Relaxed structures from a DFT study of the reaction O-Mo(NtBu)2(NMe2)* + H → O-Mo(NtBu)2* + HNMe2 (ligand's removal by a hydrogen atom; following O-H* + Mo(NtBu)2(NMe2)2 → O-Mo(NtBu)2(NMe2)* + HNMe2; the grafted Mo is bonded to one O of the surface) on α-cristobalite SiO2(101) with 4.9 single silanols per nm²

They can include metastable forms and reference structures, such as a clean host or a free molecule. Learned potentials proposed many of the starting structures, and made any amorphous part.

A slab (C10H40MoN3O64Si32, net moment 1 μB), relaxed in r2SCAN+rVV10 with the first 40 atoms held:
150
Lattice="12.8567 0 0 -2.0524 12.6918 0 0 0 25" pbc="T T F"
H 7.08 2.814 6
H 3.353 5.987 6
H -0.375 9.16 6
H 8.755 12.333 6
H 1.73 0.184 6.474
H 10.859 3.357 6.474
H 7.132 6.53 6.474
H 3.405 9.703 6.474
O 5.86 1.102 7.332
O 2.133 4.275 7.332
O 11.262 7.448 7.332
O 7.535 10.621 7.332
Si 6.589 2.542 7.355
Si 2.862 5.715 7.355
Si -0.866 8.888 7.355
Si 8.264 12.061 7.355
Si 2.254 0.295 7.843
O 9.267 0.518 7.774
Si 11.383 3.467 7.843
O 5.539 3.691 7.774
Si 7.656 6.64 7.843
O 1.812 6.864 7.774
Si 3.929 9.813 7.843
O 10.941 10.037 7.774
O 0 2.816 7.898
O 9.129 5.989 7.898
O 5.402 9.162 7.898
O 1.675 12.335 7.898
Si 5.232 0.017 8.345
O 2.383 1.84 8.29
Si 1.505 3.19 8.345
O 11.512 5.013 8.29
Si 10.634 6.363 8.345
O 7.785 8.186 8.29
Si 6.907 9.536 8.345
O 4.058 11.358 8.29
O 7.806 2.577 8.414
O 4.078 5.75 8.414
O 0.351 8.923 8.414
O 9.481 12.096 8.414
Si 5.378 4.89 8.85
Si 10.776 11.237 8.845
Si 9.11 1.721 8.85
O 10.408 2.68 8.862
O 6.679 5.847 8.864
Si 1.651 8.066 8.857
O 2.954 9.02 8.862
O -0.776 12.19 8.866
O 5.227 0.631 9.845
O 1.527 3.85 9.812
O 10.671 7.005 9.822
O 6.922 10.177 9.825
O 5.196 4.282 10.336
O 10.527 10.647 10.326
O 8.959 1.151 10.354
O 1.468 7.506 10.363
O 0.127 2.141 11.223
O 9.2 5.338 11.216
O 5.462 8.534 11.25
Si 4.594 0.387 11.316
Si 0.872 3.582 11.252
Si 9.992 6.75 11.256
Si 6.26 9.943 11.276
O 1.742 11.672 11.297
O -0.175 4.762 11.601
O 8.97 7.951 11.591
O 5.267 11.161 11.629
O 3.598 1.608 11.693
Si 11.06 10.824 11.839
Si 9.438 1.374 11.885
Si 5.679 4.52 11.863
Si 1.936 7.703 11.905
O -0.34 10.163 11.991
O 7.149 3.906 12.13
O 3.408 7.085 12.145
O 10.909 0.769 12.164
O 5.804 6.094 12.18
O -1.65 12.385 12.231
O 9.55 2.943 12.258
O 2.033 9.255 12.331
O 5.767 0.387 12.433
Si 12.473 1.097 12.358
O 2.036 3.626 12.364
Si 8.691 4.303 12.36
O 11.143 6.757 12.394
Si 4.961 7.459 12.359
O 7.435 9.936 12.389
Si 1.164 10.624 12.402
Si -0.388 5.896 12.74
Si 8.748 9.069 12.74
O 8.379 0.611 12.827
Si 3.35 2.778 12.789
O 4.63 3.771 12.84
O 0.885 6.885 12.832
O 10.022 10.064 12.829
Si 5.076 12.278 12.793
O -0.088 1.753 13.827
O 8.909 5.006 13.821
O 5.193 8.059 13.849
O 1.204 11.297 13.843
H 0.856 1.825 14.055
H 9.819 4.975 14.15
H 6.106 8.228 14.116
O 2.931 2.203 14.242
O -0.734 5.179 14.166
H 8.689 7.41 14.239
O 8.438 8.338 14.165
H -0.331 4.32 14.328
O 5.03 11.635 14.273
H 4.251 11.172 14.606
H 3.53 1.65 14.809
H 6.761 1.563 14.863
H -1.008 10.46 14.904
H 5.594 2.887 15.029
H 10.584 11.706 15.006
H 3.118 8.116 15.092
C -1.435 11.237 15.534
C 6.263 2.22 15.574
Mo 1.658 11.745 15.708
N -0.45 12.232 15.863
N 4.438 0.646 15.983
H 5.175 9.441 15.963
H 7.025 2.831 16.064
H 1.648 8.055 16.087
C 2.74 8.08 16.112
H 0.18 1.021 16.209
N 2.746 10.484 16.236
H 11.015 10.786 16.449
C 5.503 1.405 16.625
H 3.1 7.159 16.577
C 1.086 0.617 16.67
H 4.915 12.507 16.681
H 1.836 1.396 16.784
C 3.225 9.3 16.905
C 4.756 9.341 16.963
H 4.106 3.009 17.072
H 1.009 11.523 17.292
C 6.464 0.487 17.375
H 5.135 8.418 17.406
C 4.799 2.355 17.605
H 5.092 10.184 17.568
H 0.815 0.236 17.662
H 7.218 1.086 17.89
H 5.54 2.976 18.112
H 3.872 12.582 18.113
H 1.56 9.237 18.293
C 2.65 9.271 18.324
H 4.245 1.786 18.353
H 3.016 8.386 18.847
H 2.952 10.16 18.879

A slab (C10H40MoN3O64Si32, net moment 1 μB), relaxed in r2SCAN+rVV10 with the first 40 atoms held:
150
Lattice="12.8567 0 0 -2.0524 12.6918 0 0 0 25" pbc="T T F"
H 7.08 2.814 6
H 3.353 5.987 6
H -0.375 9.16 6
H 8.755 12.333 6
H 1.73 0.184 6.474
H 10.859 3.357 6.474
H 7.132 6.53 6.474
H 3.405 9.703 6.474
O 5.86 1.102 7.332
O 2.133 4.275 7.332
O 11.262 7.448 7.332
O 7.535 10.621 7.332
Si 6.589 2.542 7.355
Si 2.862 5.715 7.355
Si -0.866 8.888 7.355
Si 8.264 12.061 7.355
Si 2.254 0.295 7.843
O 9.267 0.518 7.774
Si 11.383 3.467 7.843
O 5.539 3.691 7.774
Si 7.656 6.64 7.843
O 1.812 6.864 7.774
Si 3.929 9.813 7.843
O 10.941 10.037 7.774
O 0 2.816 7.898
O 9.129 5.989 7.898
O 5.402 9.162 7.898
O 1.675 12.335 7.898
Si 5.232 0.017 8.345
O 2.383 1.84 8.29
Si 1.505 3.19 8.345
O 11.512 5.013 8.29
Si 10.634 6.363 8.345
O 7.785 8.186 8.29
Si 6.907 9.536 8.345
O 4.058 11.358 8.29
O 7.806 2.577 8.414
O 4.078 5.75 8.414
O 0.351 8.923 8.414
O 9.481 12.096 8.414
Si 5.378 4.89 8.85
Si 10.776 11.237 8.845
Si 9.11 1.721 8.85
O 10.408 2.68 8.862
O 6.679 5.847 8.864
Si 1.651 8.066 8.856
O 2.954 9.02 8.863
O -0.776 12.19 8.866
O 5.228 0.632 9.845
O 1.527 3.851 9.811
O 10.67 7.005 9.822
O 6.919 10.178 9.826
O 5.197 4.282 10.336
O 10.529 10.648 10.326
O 8.959 1.151 10.354
O 1.467 7.503 10.361
O 0.125 2.143 11.222
O 9.198 5.341 11.217
Si 4.594 0.39 11.315
Si 0.87 3.584 11.251
Si 9.991 6.752 11.255
O 5.459 8.537 11.253
Si 6.259 9.946 11.278
O 1.74 11.676 11.296
O -0.176 4.765 11.6
O 8.971 7.954 11.589
O 5.267 11.163 11.634
O 3.599 1.612 11.691
Si 11.061 10.826 11.84
Si 9.437 1.375 11.885
Si 5.679 4.522 11.863
Si 1.936 7.701 11.902
O -0.339 10.165 11.996
O 7.147 3.907 12.133
O 3.408 7.082 12.142
O 10.909 0.771 12.166
O 5.805 6.096 12.176
O -1.65 12.387 12.232
O 9.55 2.945 12.256
O 2.035 9.254 12.322
O 5.765 0.389 12.435
Si 12.473 1.099 12.358
O 2.034 3.629 12.364
Si 8.69 4.304 12.361
O 11.142 6.759 12.394
Si 4.959 7.459 12.359
O 7.435 9.938 12.39
Si 1.167 10.623 12.398
Si -0.389 5.898 12.739
Si 8.748 9.071 12.74
O 8.379 0.614 12.828
Si 3.35 2.781 12.787
O 4.628 3.776 12.839
O 0.884 6.887 12.832
O 10.022 10.066 12.83
Si 5.075 12.281 12.797
O -0.086 1.756 13.827
O 8.91 5.007 13.822
O 1.217 11.289 13.843
O 5.188 8.054 13.851
H 0.858 1.833 14.052
H 9.821 4.978 14.148
H 6.101 8.226 14.118
O 2.931 2.205 14.24
O -0.735 5.182 14.166
H 8.689 7.41 14.237
O 8.438 8.339 14.164
H -0.332 4.322 14.327
O 5.031 11.643 14.279
H 4.251 11.19 14.628
H 3.53 1.645 14.802
H 6.842 1.505 14.92
H 5.65 2.819 14.938
H -0.991 10.441 14.914
H 10.604 11.692 14.995
H 3.161 8.078 15.179
C -1.42 11.226 15.534
C 6.294 2.196 15.559
Mo 1.678 11.741 15.702
H 5.219 9.465 15.947
N -0.435 12.222 15.86
N 4.441 0.649 15.97
H 7.018 2.847 16.054
H 0.192 1.011 16.194
H 1.712 8.047 16.206
C 2.804 8.083 16.207
N 2.781 10.493 16.235
H 11.022 10.785 16.45
C 5.489 1.431 16.614
C 1.099 0.612 16.658
H 3.183 7.188 16.706
H 1.847 1.394 16.765
H 4.877 12.522 16.78
H 4.087 3.059 16.946
C 3.292 9.341 16.937
C 4.823 9.399 16.959
H 1.029 11.521 17.288
C 6.417 0.537 17.432
H 5.22 8.498 17.429
C 4.758 2.424 17.528
H 5.164 10.268 17.524
H 0.829 0.239 17.653
H 7.166 1.148 17.94
H 5.486 3.062 18.034
H 3.797 12.671 18.179
H 4.176 1.889 18.281
H 1.66 9.31 18.368
C 2.75 9.363 18.37
H 3.144 8.508 18.922
H 3.049 10.28 18.879

A slab (C8H33MoN2O64Si32, net moment 1 μB), relaxed in r2SCAN+rVV10 with the first 40 atoms held:
140
Lattice="12.8567 0 0 -2.0524 12.6918 0 0 0 25" pbc="T T F"
H 7.08 2.814 6
H 3.353 5.987 6
H -0.375 9.16 6
H 8.755 12.333 6
H 1.73 0.184 6.474
H 10.859 3.357 6.474
H 7.132 6.53 6.474
H 3.405 9.703 6.474
O 5.86 1.102 7.332
O 2.133 4.275 7.332
O 11.262 7.448 7.332
O 7.535 10.621 7.332
Si 6.589 2.542 7.355
Si 2.862 5.715 7.355
Si -0.866 8.888 7.355
Si 8.264 12.061 7.355
Si 2.254 0.295 7.843
O 9.267 0.518 7.774
Si 11.383 3.467 7.843
O 5.539 3.691 7.774
Si 7.656 6.64 7.843
O 1.812 6.864 7.774
Si 3.929 9.813 7.843
O 10.941 10.037 7.774
O 0 2.816 7.898
O 9.129 5.989 7.898
O 5.402 9.162 7.898
O 1.675 12.335 7.898
Si 5.232 0.017 8.345
O 2.383 1.84 8.29
Si 1.505 3.19 8.345
O 11.512 5.013 8.29
Si 10.634 6.363 8.345
O 7.785 8.186 8.29
Si 6.907 9.536 8.345
O 4.058 11.358 8.29
O 7.806 2.577 8.414
O 4.078 5.75 8.414
O 0.351 8.923 8.414
O 9.481 12.096 8.414
Si 9.104 1.719 8.85
Si 10.772 11.236 8.847
O 10.408 2.673 8.864
Si 5.379 4.893 8.85
O 6.682 5.847 8.865
Si 1.65 8.069 8.864
O 2.959 9.013 8.861
O -0.776 12.187 8.867
O 5.276 0.653 9.828
O 1.549 3.799 9.839
O 10.673 6.994 9.828
O 6.934 10.165 9.828
O 8.891 1.147 10.343
O 10.502 10.641 10.321
O 5.192 4.324 10.354
O 1.456 7.557 10.389
O 1.835 11.56 11.131
O 0.067 2.131 11.238
O 9.254 5.28 11.217
O 5.535 8.453 11.248
Si 4.635 0.296 11.264
Si 0.89 3.52 11.281
Si 10.018 6.708 11.268
Si 6.292 9.888 11.276
O 3.568 1.465 11.639
O -0.095 4.745 11.637
O 8.978 7.887 11.628
O 5.258 11.069 11.638
Si 11.054 10.812 11.83
Si 9.402 1.317 11.869
Si 5.683 4.504 11.885
Si 1.919 7.74 11.938
O -0.329 10.176 11.919
O 10.867 0.673 12.044
O 7.163 3.915 12.115
O 3.4 7.13 12.142
O -1.673 12.371 12.229
Si 12.406 1.06 12.347
O 9.538 2.877 12.28
O 5.741 6.052 12.33
Si 1.162 10.666 12.323
O 5.78 0.332 12.401
O 2.064 3.477 12.406
Si 8.716 4.261 12.363
O 11.175 6.715 12.4
Si 4.951 7.461 12.395
O 2.001 9.277 12.43
O 7.466 9.909 12.388
Si 3.405 2.639 12.716
O 8.36 0.548 12.829
O 4.654 3.653 12.811
Si -0.354 5.87 12.771
Si 8.769 9.031 12.756
O 10.055 10.011 12.826
Si 5.07 12.201 12.788
O 0.897 6.886 12.864
O 1.202 11.589 13.622
O -0.196 1.738 13.798
O 8.929 4.966 13.821
O 5.148 8.17 13.851
O 3.25 1.879 14.193
H 9.83 4.923 14.17
O -0.686 5.131 14.187
H 6.057 8.226 14.175
O 8.431 8.333 14.189
O 4.948 11.514 14.249
H -0.372 4.224 14.284
H 8.739 7.428 14.314
H 4.711 10.581 14.264
H 0.164 1.104 14.468
H 9.209 11.769 14.685
H 3.289 2.472 14.952
Mo 0.569 12.481 15.253
H 10.789 9.92 15.418
N -1.187 12.439 15.527
H 11.104 0.547 15.663
C 9.247 12.166 15.702
H 2.858 9.678 15.911
H 8.448 11.696 16.278
C 10.606 11.869 16.348
C 10.815 10.353 16.419
N 1.407 11.776 16.587
H 1.391 9.111 16.718
H 4.059 11.744 16.764
C 2.358 9.591 16.876
H -1.075 10.129 16.872
H 10.025 9.893 17.016
H 2.962 8.957 17.529
C 2.172 10.974 17.509
H 12.584 0.872 17.697
C 3.531 11.653 17.714
C 10.67 12.482 17.748
H 3.396 12.651 18.136
H -1.216 12.279 18.203
H 4.139 11.065 18.404
H 9.886 12.063 18.384
H 0.458 10.377 18.7
C 1.424 10.864 18.839
H 1.256 11.855 19.264
H 2.008 10.276 19.55

A slab (C8H33MoN2O64Si32, net moment 1 μB), relaxed in r2SCAN+rVV10 with the first 40 atoms held:
140
Lattice="12.8567 0 0 -2.0524 12.6918 0 0 0 25" pbc="T T F"
H 7.08 2.814 6
H 3.353 5.987 6
H -0.375 9.16 6
H 8.755 12.333 6
H 1.73 0.184 6.474
H 10.859 3.357 6.474
H 7.132 6.53 6.474
H 3.405 9.703 6.474
O 5.86 1.102 7.332
O 2.133 4.275 7.332
O 11.262 7.448 7.332
O 7.535 10.621 7.332
Si 6.589 2.542 7.355
Si 2.862 5.715 7.355
Si -0.866 8.888 7.355
Si 8.264 12.061 7.355
Si 2.254 0.295 7.843
O 9.267 0.518 7.774
Si 11.383 3.467 7.843
O 5.539 3.691 7.774
Si 7.656 6.64 7.843
O 1.812 6.864 7.774
Si 3.929 9.813 7.843
O 10.941 10.037 7.774
O 0 2.816 7.898
O 9.129 5.989 7.898
O 5.402 9.162 7.898
O 1.675 12.335 7.898
Si 5.232 0.017 8.345
O 2.383 1.84 8.29
Si 1.505 3.19 8.345
O 11.512 5.013 8.29
Si 10.634 6.363 8.345
O 7.785 8.186 8.29
Si 6.907 9.536 8.345
O 4.058 11.358 8.29
O 7.806 2.577 8.414
O 4.078 5.75 8.414
O 0.351 8.923 8.414
O 9.481 12.096 8.414
Si 9.104 1.719 8.85
Si 10.773 11.236 8.847
O 10.408 2.673 8.864
Si 5.379 4.893 8.85
O 6.682 5.847 8.865
Si 1.65 8.069 8.864
O 2.959 9.014 8.861
O -0.776 12.187 8.867
O 5.276 0.653 9.828
O 1.549 3.8 9.839
O 10.674 6.994 9.828
O 6.934 10.165 9.828
O 8.89 1.148 10.343
O 10.502 10.643 10.321
O 5.192 4.325 10.354
O 1.457 7.557 10.389
O 1.837 11.56 11.133
O 0.071 2.129 11.237
O 9.257 5.278 11.216
O 5.536 8.454 11.248
Si 4.636 0.296 11.265
Si 0.891 3.519 11.281
Si 10.02 6.706 11.268
Si 6.293 9.888 11.276
O 3.57 1.466 11.641
O -0.097 4.742 11.637
O 8.979 7.884 11.629
O 5.26 11.068 11.64
Si 11.054 10.811 11.83
Si 9.402 1.317 11.869
Si 5.684 4.505 11.885
Si 1.92 7.739 11.938
O -0.328 10.176 11.917
O 10.868 0.673 12.042
O 7.165 3.915 12.114
O 3.401 7.129 12.141
O -1.673 12.369 12.232
Si 12.407 1.059 12.346
O 9.539 2.876 12.282
O 5.743 6.053 12.329
Si 1.162 10.665 12.325
O 5.782 0.332 12.401
O 2.065 3.479 12.404
Si 8.718 4.261 12.363
O 11.177 6.714 12.4
Si 4.952 7.461 12.395
O 2 9.276 12.43
O 7.468 9.907 12.387
Si 3.407 2.641 12.715
O 8.362 0.547 12.83
O 4.656 3.654 12.811
Si -0.352 5.868 12.771
Si 8.771 9.029 12.756
O 10.057 10.007 12.825
Si 5.071 12.201 12.789
O 0.899 6.883 12.864
O 1.199 11.586 13.624
O -0.198 1.741 13.796
O 8.929 4.969 13.82
O 5.149 8.17 13.851
O 3.248 1.883 14.193
H 9.829 4.924 14.171
O -0.682 5.128 14.188
H 6.058 8.227 14.175
O 8.432 8.33 14.189
H -0.372 4.219 14.283
H 8.734 7.422 14.31
H 4.707 10.583 14.268
O 4.949 11.515 14.251
H 0.159 1.107 14.469
H 9.208 11.745 14.674
H 3.26 2.479 14.95
Mo 0.557 12.486 15.25
H 10.794 9.911 15.44
N -1.198 12.434 15.524
H 11.09 0.533 15.633
C 9.237 12.153 15.686
H 2.865 9.698 15.971
H 8.435 11.687 16.262
C 10.592 11.87 16.344
C 10.809 10.356 16.436
N 1.4 11.807 16.594
H 1.391 9.146 16.775
H 4.046 11.791 16.778
C 2.356 9.631 16.933
H -1.084 10.142 16.9
H 10.016 9.897 17.031
C 2.163 11.026 17.535
H 2.954 9.011 17.605
H 12.56 0.89 17.671
C 3.518 11.716 17.729
C 10.645 12.501 17.737
H 5.43 0.028 18.131
H -1.245 12.303 18.203
H 4.13 11.144 18.43
H 9.856 12.09 18.371
H 0.446 10.448 18.731
C 1.41 10.942 18.865
H 1.234 11.941 19.267
H 1.993 10.372 19.591

A slab (C8H33MoN2O64Si32, net moment 1 μB), relaxed in r2SCAN+rVV10 with the first 40 atoms held:
140
Lattice="12.8567 0 0 -2.0524 12.6918 0 0 0 25" pbc="T T F"
H 7.08 2.814 6
H 3.353 5.987 6
H -0.375 9.16 6
H 8.755 12.333 6
H 1.73 0.184 6.474
H 10.859 3.357 6.474
H 7.132 6.53 6.474
H 3.405 9.703 6.474
O 5.86 1.102 7.332
O 2.133 4.275 7.332
O 11.262 7.448 7.332
O 7.535 10.621 7.332
Si 6.589 2.542 7.355
Si 2.862 5.715 7.355
Si -0.866 8.888 7.355
Si 8.264 12.061 7.355
Si 2.254 0.295 7.843
O 9.267 0.518 7.774
Si 11.383 3.467 7.843
O 5.539 3.691 7.774
Si 7.656 6.64 7.843
O 1.812 6.864 7.774
Si 3.929 9.813 7.843
O 10.941 10.037 7.774
O 0 2.816 7.898
O 9.129 5.989 7.898
O 5.402 9.162 7.898
O 1.675 12.335 7.898
Si 5.232 0.017 8.345
O 2.383 1.84 8.29
Si 1.505 3.19 8.345
O 11.512 5.013 8.29
Si 10.634 6.363 8.345
O 7.785 8.186 8.29
Si 6.907 9.536 8.345
O 4.058 11.358 8.29
O 7.806 2.577 8.414
O 4.078 5.75 8.414
O 0.351 8.923 8.414
O 9.481 12.096 8.414
Si 9.104 1.719 8.85
Si 5.379 4.894 8.85
Si 10.772 11.236 8.847
O 10.408 2.673 8.864
O 6.682 5.847 8.865
Si 1.65 8.069 8.865
O 2.959 9.014 8.861
O -0.775 12.186 8.867
O 5.275 0.648 9.831
O 1.549 3.797 9.84
O 10.673 6.994 9.828
O 6.938 10.165 9.827
O 8.892 1.148 10.344
O 10.494 10.653 10.324
O 5.191 4.326 10.354
O 1.458 7.559 10.391
O 1.836 11.556 11.142
O 0.084 2.107 11.23
O 9.257 5.271 11.209
O 5.531 8.451 11.239
Si 4.636 0.292 11.269
Si 0.891 3.506 11.28
Si 10.018 6.7 11.266
Si 6.293 9.883 11.272
O 3.573 1.462 11.646
O -0.104 4.724 11.637
O 8.971 7.873 11.627
O 5.259 11.066 11.63
Si 11.045 10.806 11.835
Si 9.402 1.315 11.87
Si 5.682 4.507 11.885
Si 1.914 7.736 11.942
O -0.336 10.171 11.906
O 10.869 0.676 12.047
O 7.162 3.916 12.115
O 3.398 7.136 12.149
O 9.533 2.874 12.287
O 5.74 6.055 12.331
Si 1.149 10.661 12.327
O -1.681 12.357 12.265
O 5.782 0.327 12.406
Si 12.409 1.056 12.356
O 2.064 3.473 12.406
Si 8.715 4.26 12.362
O 11.174 6.704 12.397
Si 4.952 7.464 12.393
O 1.985 9.272 12.443
O 7.463 9.899 12.387
Si 3.407 2.639 12.718
O 8.361 0.541 12.828
O 4.653 3.656 12.811
Si -0.357 5.853 12.769
Si 8.765 9.018 12.756
O 10.054 9.989 12.824
Si 5.072 12.193 12.784
O 0.896 6.868 12.86
O 1.165 11.584 13.627
O -0.208 1.753 13.798
O 8.928 4.974 13.816
O 5.163 8.182 13.844
O 3.257 1.887 14.199
H 9.828 4.929 14.166
O -0.689 5.114 14.185
H 6.074 8.214 14.169
O 8.419 8.314 14.185
H 4.792 10.541 14.244
O 4.939 11.494 14.238
H -0.389 4.2 14.271
H 8.718 7.405 14.301
H 0.258 1.172 14.467
H 3.254 2.489 14.952
H 9.209 12.429 14.981
Mo 0.66 12.495 15.291
H 9.946 10.865 15.369
H 2.914 9.673 15.621
N 0.992 0.092 15.669
C 9.578 11.8 15.794
H 11.896 1.8 16.32
H 1.506 8.977 16.431
H 8.737 11.575 16.454
C 2.465 9.472 16.594
N 1.44 11.641 16.57
H 4.094 11.686 16.631
C 10.692 12.503 16.579
C 12.238 1.152 17.128
H 3.119 8.796 17.149
H -1.342 10.659 17.347
C 2.269 10.776 17.375
C 3.613 11.481 17.588
H 0.176 1.661 17.677
C -1.706 11.614 17.731
H 11.4 0.98 17.807
H 3.465 12.424 18.117
H 4.271 10.848 18.186
H -0.896 12.089 18.285
H 10.319 11.422 18.412
H 0.64 9.997 18.582
C 1.596 10.502 18.721
H 2.239 9.865 19.331
H 1.421 11.435 19.259

A slab (C8H33MoN2O64Si32, net moment 1 μB), relaxed in r2SCAN+rVV10 with the first 40 atoms held:
140
Lattice="12.8567 0 0 -2.0524 12.6918 0 0 0 25" pbc="T T F"
H 7.08 2.814 6
H 3.353 5.987 6
H -0.375 9.16 6
H 8.755 12.333 6
H 1.73 0.184 6.474
H 10.859 3.357 6.474
H 7.132 6.53 6.474
H 3.405 9.703 6.474
O 5.86 1.102 7.332
O 2.133 4.275 7.332
O 11.262 7.448 7.332
O 7.535 10.621 7.332
Si 6.589 2.542 7.355
Si 2.862 5.715 7.355
Si -0.866 8.888 7.355
Si 8.264 12.061 7.355
Si 2.254 0.295 7.843
O 9.267 0.518 7.774
Si 11.383 3.467 7.843
O 5.539 3.691 7.774
Si 7.656 6.64 7.843
O 1.812 6.864 7.774
Si 3.929 9.813 7.843
O 10.941 10.037 7.774
O 0 2.816 7.898
O 9.129 5.989 7.898
O 5.402 9.162 7.898
O 1.675 12.335 7.898
Si 5.232 0.017 8.345
O 2.383 1.84 8.29
Si 1.505 3.19 8.345
O 11.512 5.013 8.29
Si 10.634 6.363 8.345
O 7.785 8.186 8.29
Si 6.907 9.536 8.345
O 4.058 11.358 8.29
O 7.806 2.577 8.414
O 4.078 5.75 8.414
O 0.351 8.923 8.414
O 9.481 12.096 8.414
Si 9.107 1.72 8.853
O 10.407 2.678 8.863
Si 5.379 4.893 8.853
O 6.68 5.849 8.863
Si 1.65 8.064 8.853
O 2.952 9.021 8.863
Si 10.778 11.237 8.852
O -0.775 12.191 8.864
O 5.227 0.647 9.833
O 1.521 3.839 9.818
O 10.652 7.006 9.824
O 6.939 10.181 9.82
O 1.465 7.481 10.349
O 10.562 10.661 10.345
O 8.933 1.151 10.357
O 5.198 4.328 10.356
O 0.071 2.175 11.242
O 9.178 5.361 11.244
O 5.435 8.549 11.225
Si 6.245 9.951 11.249
Si 4.562 0.44 11.29
Si 0.846 3.599 11.258
Si 9.972 6.773 11.261
O 1.703 11.728 11.297
O 3.583 1.677 11.631
O -0.181 4.806 11.58
O 8.956 7.985 11.587
O 5.242 11.177 11.558
Si 9.4 1.375 11.894
Si 5.657 4.563 11.892
Si 1.918 7.713 11.888
Si 11.047 10.866 11.877
O -0.349 10.228 12.096
O 10.869 0.776 12.171
O 7.122 3.949 12.172
O 5.782 6.136 12.245
O 3.392 7.111 12.162
O 2.03 9.278 12.245
O -1.678 12.431 12.248
O 9.499 2.943 12.264
O 5.747 0.451 12.398
Si 12.427 1.131 12.386
O 2 3.639 12.384
Si 8.673 4.322 12.388
O 11.126 6.787 12.395
Si 4.937 7.504 12.367
O 7.39 9.959 12.392
Si 1.183 10.649 12.4
Si -0.405 5.922 12.735
Si 8.718 9.1 12.739
Si 5.021 12.284 12.718
O 8.338 0.591 12.832
Si 3.328 2.799 12.781
O 4.596 3.809 12.849
O 0.864 6.921 12.83
O 9.984 10.099 12.835
O -0.166 1.805 13.846
O 5.188 8.201 13.827
O 8.918 5.005 13.851
O 1.4 11.268 13.863
O -0.752 5.188 14.149
H 6.105 8.162 14.138
O 8.36 8.364 14.15
O 4.743 11.518 14.137
H 0.75 1.775 14.162
O 2.964 2.144 14.208
H 9.832 4.972 14.168
H 4.994 10.587 14.197
H -0.357 4.323 14.307
H 8.734 7.488 14.299
H 3.63 1.631 14.74
H 6 2.832 14.837
H 7.204 1.633 15.344
Mo 2.357 11.741 15.489
C 6.493 2.381 15.7
N 4.733 0.754 15.866
H 3.352 8.061 16.073
H 7.047 3.161 16.227
H 5.425 9.447 16.223
H 3.992 3.308 16.315
C 5.467 1.738 16.643
N 3.064 10.663 16.648
C 4.477 2.796 17.147
C 3.128 8.287 17.117
H 2.046 8.259 17.258
C 5.192 9.712 17.255
H 6.864 0.312 17.47
C 3.678 9.667 17.489
H 5.588 10.707 17.461
H 5.009 3.536 17.748
H 3.581 7.516 17.745
C 6.174 1.079 17.824
H 3.708 2.333 17.767
H 5.688 8.993 17.91
H 6.736 1.823 18.393
H 5.446 0.607 18.486
C 3.357 10.003 18.949
H 2.278 10.028 19.103
H 3.77 10.976 19.216
H 3.787 9.246 19.607
